Relaxed structures from a DFT study of Au on Si's site in SiC (P63mc); 4H polytype, hexagonal (h) Si site

They can include metastable forms, forms that only their symmetry keeps from distorting, and reference structures, such as a clean host or a free molecule. Many lattices were held, and may come from another functional.

A supercell with the defect (1 Au, 36 C and 35 Si atoms, charge -1, net moment 2 μB), relaxed in r2SCAN:
72
Lattice="9.228 0 0 4.614 7.9917 0 0 0 10.0714" pbc="T T T"
Si 3.073 0 0.005
Si 6.155 0 0.005
Si 4.614 2.669 0.003
Si 3.082 5.322 0.003
Si 6.145 5.322 0.003
Si 9.228 5.323 0.005
C 1.717 2.766 1.786
C 7.51 2.766 1.786
C 4.614 7.782 1.786
C 4.614 2.66 1.891
C 6.154 5.327 1.891
C 9.228 5.327 1.892
C 12.302 5.327 1.891
C 7.69 7.989 1.892
C 10.765 7.989 1.892
Si 3.08 1.777 2.52
Si 6.147 1.778 2.52
Si 4.614 4.438 2.516
Si 7.685 4.44 2.52
Si 10.771 4.44 2.52
Si 6.151 7.096 2.52
Si 9.228 7.102 2.52
Si 12.304 7.097 2.52
Au 9.228 1.774 2.572
C 3.071 1.777 4.415
C 6.156 1.777 4.415
C 4.614 4.438 4.411
C 7.69 4.432 4.415
C 10.766 4.432 4.415
C 6.147 7.104 4.415
C 9.228 7.102 4.414
C 12.309 7.105 4.415
C 9.228 1.774 4.692
Si 3.07 0.001 5.033
Si 6.157 0.001 5.033
Si 4.614 2.66 5.029
Si 6.154 5.327 5.029
Si 9.228 5.32 5.033
Si 12.302 5.327 5.029
Si 9.228 0.004 5.08
Si 7.695 2.659 5.08
Si 10.761 2.659 5.08
C 4.614 2.661 6.913
C 3.075 5.327 6.913
C 6.153 5.326 6.913
C 9.228 5.326 6.922
C 7.69 7.99 6.922
C 10.765 7.99 6.922
C 1.561 2.676 6.965
C 7.666 2.676 6.964
C 4.614 7.963 6.964
Si 1.538 0.886 7.562
Si 4.614 0.889 7.553
Si 7.689 0.886 7.562
Si 3.09 3.558 7.558
Si 6.137 3.558 7.558
Si 9.228 3.551 7.562
Si 4.614 6.197 7.558
Si 7.688 6.213 7.553
Si 10.768 6.213 7.553
C 1.542 0.884 9.446
C 4.614 0.888 9.449
C 7.685 0.884 9.446
C 3.095 3.562 9.426
C 6.132 3.561 9.426
C 9.228 3.555 9.446
C 4.614 6.191 9.426
C 7.688 6.213 9.449
C 10.767 6.213 9.449
Si 1.551 2.669 10.046
Si 7.676 2.67 10.046
Si 4.613 7.974 10.046

A supercell with the defect (1 Au, 128 C and 127 Si atoms, charge -1, net moment 2 μB), relaxed in r2SCAN:
256
Lattice="12.304 0 0 6.152 10.6556 0 0 0 20.1428" pbc="T T T"
Si 3.07 0.002 0.001
Si 6.151 0.001 0.002
Si 9.232 0.002 0.001
Si 12.303 5.321 0.001
Si 10.763 7.99 0.002
Si 13.843 7.99 0.002
C 1.721 2.77 1.78
C 10.582 2.77 1.78
C 6.152 10.444 1.78
C 3.076 0 1.888
C 6.152 -0.001 1.889
C 9.228 0 1.888
C 4.632 2.665 1.884
C 7.671 2.665 1.884
C 3.086 5.343 1.884
C 6.152 5.328 1.884
C 9.217 5.343 1.884
C 12.304 5.328 1.888
C 4.606 7.975 1.884
C 7.698 7.975 1.884
C 10.766 7.992 1.889
C 13.841 7.992 1.889
Si 3.088 1.781 2.518
Si 6.153 1.778 2.518
Si 9.217 1.781 2.518
Si 4.615 4.441 2.515
Si 7.69 4.441 2.515
Si 10.757 4.448 2.518
Si 13.853 4.448 2.518
Si 6.153 7.104 2.515
Si 9.227 7.103 2.518
Si 12.305 7.102 2.518
Si 15.382 7.103 2.518
Si 7.692 9.756 2.518
Si 10.765 9.769 2.518
Si 13.845 9.769 2.518
Si 16.917 9.756 2.518
Au 12.305 1.777 2.571
C 3.074 1.782 4.417
C 6.154 1.779 4.415
C 9.233 1.782 4.417
C 4.617 4.442 4.413
C 7.691 4.442 4.413
C 10.766 4.436 4.417
C 13.846 4.436 4.417
C 6.154 7.105 4.413
C 9.229 7.105 4.415
C 12.306 7.104 4.414
C 15.383 7.105 4.415
C 7.686 9.77 4.417
C 10.766 9.77 4.414
C 13.846 9.77 4.414
C 16.926 9.77 4.417
C 12.306 1.778 4.695
Si 3.069 0.006 5.033
Si 6.153 0.002 5.034
Si 9.237 0.006 5.033
Si 4.611 2.665 5.036
Si 7.695 2.665 5.036
Si 3.075 5.325 5.036
Si 6.153 5.329 5.034
Si 9.231 5.325 5.036
Si 12.305 5.319 5.033
Si 4.617 7.996 5.036
Si 7.689 7.996 5.036
Si 10.766 7.992 5.034
Si 13.844 7.992 5.034
Si 12.305 0.007 5.083
Si 10.773 2.662 5.083
Si 13.837 2.662 5.083
C 3.075 0.001 6.927
C 6.152 0.001 6.925
C 9.23 0.001 6.927
C 4.616 2.666 6.929
C 7.689 2.666 6.929
C 3.079 5.328 6.929
C 6.152 5.328 6.926
C 9.226 5.328 6.929
C 12.304 5.326 6.927
C 4.615 7.989 6.929
C 7.689 7.989 6.929
C 10.766 7.992 6.925
C 13.843 7.992 6.925
C 1.562 2.678 6.974
C 10.743 2.678 6.974
C 6.152 10.628 6.974
Si 1.536 0.888 7.567
Si 4.612 0.888 7.553
Si 7.691 0.888 7.553
Si 10.767 0.888 7.567
Si 12.303 3.549 7.567
Si 3.084 3.556 7.576
Si 6.151 3.551 7.555
Si 9.219 3.556 7.576
Si 4.613 6.216 7.555
Si 7.69 6.216 7.555
Si 10.765 6.213 7.553
Si 13.842 6.213 7.553
Si 6.151 8.869 7.576
Si 9.226 8.88 7.553
Si 12.303 8.879 7.552
Si 15.381 8.88 7.553
C 12.302 8.878 9.447
C 1.538 0.885 9.462
C 4.612 0.887 9.45
C 7.688 0.887 9.45
C 10.762 0.885 9.462
C 3.082 3.555 9.466
C 6.15 3.55 9.451
C 9.218 3.555 9.466
C 12.302 3.552 9.462
C 4.612 6.214 9.451
C 7.688 6.214 9.451
C 10.763 6.214 9.45
C 13.841 6.214 9.45
C 6.15 8.868 9.466
C 9.225 8.878 9.45
C 15.379 8.878 9.45
Si 6.151 -0.001 10.07
Si 1.539 2.664 10.076
Si 4.616 2.664 10.076
Si 7.686 2.664 10.076
Si 10.762 2.664 10.076
Si 3.077 5.329 10.076
Si 6.151 5.327 10.071
Si 9.225 5.329 10.076
Si 12.303 5.327 10.074
Si 4.612 7.988 10.076
Si 7.69 7.988 10.076
Si 10.765 7.991 10.07
Si 13.841 7.991 10.07
Si 6.151 10.652 10.076
Si 9.227 10.654 10.074
Si 15.378 10.654 10.074
C 1.539 2.664 11.963
C 4.616 2.662 11.962
C 7.688 2.662 11.962
C 10.765 2.664 11.963
C 6.152 5.328 11.959
C 9.228 5.33 11.962
C 12.304 5.329 11.961
C 15.38 5.33 11.962
C 7.692 7.991 11.962
C 10.767 7.992 11.958
C 13.841 7.992 11.958
C 16.916 7.991 11.962
C 6.152 10.654 11.963
C 9.229 10.654 11.961
C 12.304 10.654 11.958
C 15.378 10.654 11.961
Si 3.077 1.776 12.59
Si 6.153 1.774 12.59
Si 9.228 1.776 12.59
Si 12.305 1.777 12.59
Si 4.615 4.441 12.59
Si 7.69 4.441 12.59
Si 10.767 4.441 12.59
Si 13.842 4.441 12.59
Si 6.153 7.104 12.59
Si 9.231 7.105 12.59
Si 12.305 7.105 12.59
Si 15.379 7.105 12.59
Si 7.691 9.768 12.59
Si 10.768 9.768 12.59
Si 13.842 9.768 12.59
Si 16.918 9.768 12.59
C 3.079 1.777 14.481
C 6.154 1.775 14.479
C 9.229 1.777 14.481
C 12.306 1.778 14.48
C 4.616 4.442 14.48
C 7.692 4.442 14.48
C 10.768 4.442 14.481
C 13.844 4.442 14.481
C 6.154 7.105 14.48
C 9.233 7.107 14.479
C 12.306 7.107 14.482
C 15.379 7.107 14.479
C 7.693 9.769 14.481
C 10.769 9.769 14.482
C 13.843 9.769 14.482
C 16.919 9.769 14.481
Si 0.001 0.001 15.104
Si 3.078 0 15.105
Si 6.153 0 15.108
Si 9.228 0 15.105
Si 1.539 2.665 15.104
Si 4.617 2.663 15.102
Si 7.689 2.663 15.102
Si 10.767 2.665 15.104
Si 6.153 5.329 15.105
Si 9.23 5.331 15.102
Si 12.305 5.33 15.105
Si 15.38 5.331 15.102
Si 7.694 7.992 15.102
Si 10.768 7.993 15.108
Si 13.842 7.993 15.108
Si 16.916 7.992 15.102
C 3.078 -0.001 16.988
C 6.152 0 16.993
C 9.226 -0.001 16.988
C 1.54 2.665 16.985
C 4.618 2.662 16.982
C 7.686 2.662 16.982
C 10.764 2.665 16.985
C 6.152 5.328 16.989
C 9.228 5.333 16.982
C 12.304 5.33 16.988
C 15.38 5.333 16.982
C 7.694 7.99 16.982
C 10.767 7.992 16.993
C 13.842 7.992 16.993
C 16.914 7.99 16.982
C 6.152 10.653 16.985
Si 1.539 0.886 17.619
Si 4.613 0.888 17.625
Si 7.69 0.888 17.625
Si 10.764 0.886 17.619
Si 3.084 3.556 17.609
Si 6.151 3.551 17.621
Si 9.219 3.556 17.609
Si 12.303 3.553 17.619
Si 4.613 6.215 17.621
Si 7.69 6.215 17.621
Si 10.765 6.214 17.625
Si 13.842 6.214 17.625
Si 6.151 8.869 17.609
Si 9.227 8.879 17.625
Si 12.303 8.879 17.628
Si 15.38 8.879 17.625
C 1.539 0.885 19.502
C 4.612 0.887 19.517
C 7.688 0.887 19.517
C 10.761 0.885 19.502
C 3.091 3.56 19.48
C 6.15 3.55 19.511
C 9.209 3.56 19.48
C 12.302 3.553 19.502
C 4.612 6.214 19.511
C 7.688 6.214 19.511
C 10.764 6.213 19.517
C 13.84 6.213 19.517
C 6.15 8.858 19.48
C 9.225 8.878 19.517
C 12.302 8.878 19.52
C 15.379 8.878 19.517
Si 1.548 2.669 20.111
Si 4.612 2.667 20.138
Si 7.69 2.667 20.138
Si 10.754 2.669 20.111
Si 3.078 5.324 20.138
Si 6.151 5.327 20.139
Si 9.224 5.324 20.138
Si 4.617 7.99 20.138
Si 7.685 7.99 20.138
Si 6.151 10.642 20.111

A supercell with the defect (1 Au, 36 C and 35 Si atoms, charge -1, net moment 2 μB), relaxed in HSE06 with r2SCAN's correction to the forces for the k-mesh:
72
Lattice="9.2062 0 0 4.6031 7.9728 0 0 0 10.0483" pbc="T T T"
Si 4.6 2.656 0.009
Si 3.072 5.305 -0.001
Si 6.128 5.308 0.004
Si 9.204 5.307 0.008
Si 7.67 7.968 0.003
Si 10.743 7.97 0.005
C 1.707 2.744 1.806
C 7.5 2.763 1.827
C 4.624 7.731 1.754
C 4.602 2.648 1.889
C 3.062 5.303 1.881
C 6.146 5.305 1.885
C 9.207 5.312 1.89
C 7.68 7.965 1.884
C 10.746 7.971 1.887
Au 9.199 1.695 2.537
Si 3.08 1.766 2.516
Si 6.132 1.775 2.524
Si 4.607 4.428 2.506
Si 7.67 4.436 2.526
Si 10.744 4.427 2.515
Si 6.139 7.076 2.495
Si 9.216 7.086 2.512
Si 12.295 7.076 2.492
C 3.066 1.786 4.407
C 6.142 1.788 4.412
C 4.608 4.441 4.399
C 10.748 4.446 4.403
C 7.671 4.451 4.411
C 6.135 7.107 4.393
C 9.213 7.1 4.403
C 12.288 7.106 4.392
C 9.195 1.836 4.649
Si 3.065 0.01 5.017
Si 6.147 0.011 5.019
Si 9.205 0.029 5.04
Si 4.601 2.666 5.021
Si 6.136 5.335 5.016
Si 9.208 5.322 5.024
Si 12.277 5.331 5.012
Si 7.661 2.688 5.071
Si 10.741 2.684 5.062
C 3.071 0.001 6.903
C 6.139 0.002 6.905
C 1.553 2.673 6.943
C 4.602 2.661 6.903
C 6.138 5.319 6.895
C 9.207 5.317 6.91
C 12.272 5.318 6.891
C 4.602 7.964 6.927
C 7.646 2.676 6.951
Si 1.535 0.885 7.538
Si 4.601 0.887 7.536
Si 7.668 0.889 7.544
Si 9.202 3.543 7.549
Si 3.077 3.551 7.541
Si 6.12 3.553 7.549
Si 4.599 6.185 7.524
Si 7.667 6.2 7.536
Si 10.74 6.2 7.537
C 1.534 0.868 9.417
C 4.6 0.879 9.426
C 7.668 0.872 9.426
C 3.076 3.541 9.41
C 6.118 3.543 9.419
C 9.202 3.535 9.433
C 4.596 6.159 9.379
C 7.666 6.191 9.426
C 10.735 6.192 9.427
Si 1.544 2.647 10.029
Si 7.663 2.652 10.042
Si 4.607 7.93 10.015

A supercell with the defect (1 Au, 36 C and 35 Si atoms, charge -1, net moment 2 μB), relaxed in HSE06 with r2SCAN's correction to the forces for the k-mesh:
72
Lattice="9.2062 0 0 4.6031 7.9728 0 0 0 10.0483" pbc="T T T"
Si 3.063 -0.001 0.003
Si 6.137 -0.001 0.003
Si 4.6 2.662 0.002
Si 3.071 5.31 0.002
Si 6.128 5.31 0.002
Si 9.203 5.31 0.003
C 1.709 2.758 1.781
C 7.497 2.758 1.781
C 4.603 7.77 1.781
C 4.603 2.654 1.885
C 6.139 5.316 1.885
C 9.206 5.316 1.886
C 12.273 5.316 1.885
C 7.673 7.971 1.886
C 10.739 7.971 1.886
Si 3.075 1.776 2.513
Si 6.136 1.776 2.513
Si 4.606 4.431 2.509
Si 7.67 4.433 2.513
Si 10.747 4.433 2.513
Si 6.14 7.084 2.513
Si 9.209 7.089 2.513
Si 12.278 7.084 2.513
Au 9.209 1.773 2.564
C 3.07 1.781 4.403
C 6.148 1.781 4.403
C 4.609 4.435 4.399
C 7.678 4.429 4.403
C 10.747 4.429 4.403
C 6.138 7.095 4.403
C 9.212 7.093 4.402
C 12.286 7.095 4.403
C 9.212 1.778 4.679
Si 3.066 0.006 5.019
Si 6.145 0.006 5.019
Si 4.606 2.658 5.016
Si 6.142 5.32 5.016
Si 9.209 5.312 5.019
Si 12.276 5.32 5.016
Si 9.209 0.009 5.067
Si 7.679 2.658 5.067
Si 10.739 2.658 5.067
C 3.07 0 6.905
C 6.137 0 6.905
C 1.559 2.671 6.947
C 4.604 2.656 6.895
C 7.648 2.671 6.947
C 3.068 5.316 6.895
C 6.139 5.316 6.895
C 9.207 5.316 6.905
C 4.604 7.945 6.947
Si 1.533 0.883 7.541
Si 4.601 0.886 7.535
Si 7.669 0.883 7.541
Si 3.082 3.55 7.539
Si 6.12 3.55 7.539
Si 9.204 3.542 7.541
Si 4.601 6.181 7.539
Si 7.668 6.197 7.535
Si 10.741 6.197 7.535
C 1.532 0.878 9.422
C 4.597 0.882 9.426
C 7.661 0.878 9.422
C 3.082 3.55 9.403
C 6.111 3.55 9.403
C 9.2 3.543 9.422
C 4.597 6.173 9.403
C 7.664 6.195 9.426
C 10.735 6.195 9.426
Si 1.544 2.663 10.018
Si 7.655 2.663 10.018
Si 4.6 7.955 10.018

A supercell with the defect (1 Au, 36 C and 35 Si atoms, charge -1, net moment 2 μB), relaxed in PBEsol with r2SCAN's correction to the forces for the k-mesh:
72
Lattice="9.2371 0 0 4.6185 7.9995 0 0 0 10.0796" pbc="T T T"
Si 6.161 0 0.007
Si 4.614 2.666 0.01
Si 7.688 2.667 0
Si 3.08 5.324 0.001
Si 6.149 5.328 0.008
Si 9.234 5.327 0.008
Si 7.696 7.995 0.004
C 1.708 2.75 1.814
C 7.526 2.783 1.838
C 4.646 7.761 1.779
C 6.166 0.002 1.894
C 4.615 2.659 1.895
C 6.166 5.328 1.893
C 9.238 5.334 1.895
C 12.309 5.324 1.888
C 7.708 7.992 1.891
Au 9.221 1.717 2.518
Si 3.087 1.773 2.521
Si 6.155 1.788 2.53
Si 4.623 4.446 2.513
Si 10.777 4.441 2.52
Si 7.696 4.454 2.533
Si 6.165 7.102 2.51
Si 9.25 7.113 2.519
Si 12.335 7.104 2.507
C 3.077 1.791 4.419
C 6.161 1.795 4.425
C 4.623 4.456 4.412
C 7.697 4.465 4.424
C 10.783 4.458 4.414
C 6.159 7.128 4.41
C 9.246 7.124 4.417
C 12.327 7.126 4.408
C 9.223 1.827 4.642
Si 3.077 0.01 5.034
Si 6.167 0.012 5.035
Si 4.616 2.675 5.036
Si 9.239 5.341 5.039
Si 12.317 5.346 5.027
Si 6.157 5.35 5.033
Si 9.237 0.02 5.052
Si 7.684 2.695 5.08
Si 10.777 2.688 5.068
C 3.081 0.001 6.925
C 6.16 0.003 6.928
C 4.616 2.669 6.923
C 6.158 5.337 6.917
C 9.237 5.336 6.931
C 12.311 5.336 6.912
C 4.618 7.99 6.946
C 1.553 2.678 6.959
C 7.674 2.683 6.969
Si 4.614 6.205 7.549
Si 1.539 0.886 7.561
Si 4.617 0.89 7.56
Si 7.695 0.891 7.569
Si 3.085 3.562 7.562
Si 6.14 3.565 7.571
Si 9.232 3.556 7.571
Si 7.692 6.22 7.56
Si 10.776 6.222 7.56
C 1.539 0.872 9.448
C 3.085 3.554 9.438
C 6.137 3.557 9.449
C 4.611 6.181 9.413
C 4.615 0.884 9.456
C 7.695 0.878 9.459
C 9.232 3.55 9.461
C 7.69 6.213 9.456
C 10.771 6.216 9.456
Si 1.547 2.657 10.062
Si 4.624 7.961 10.054
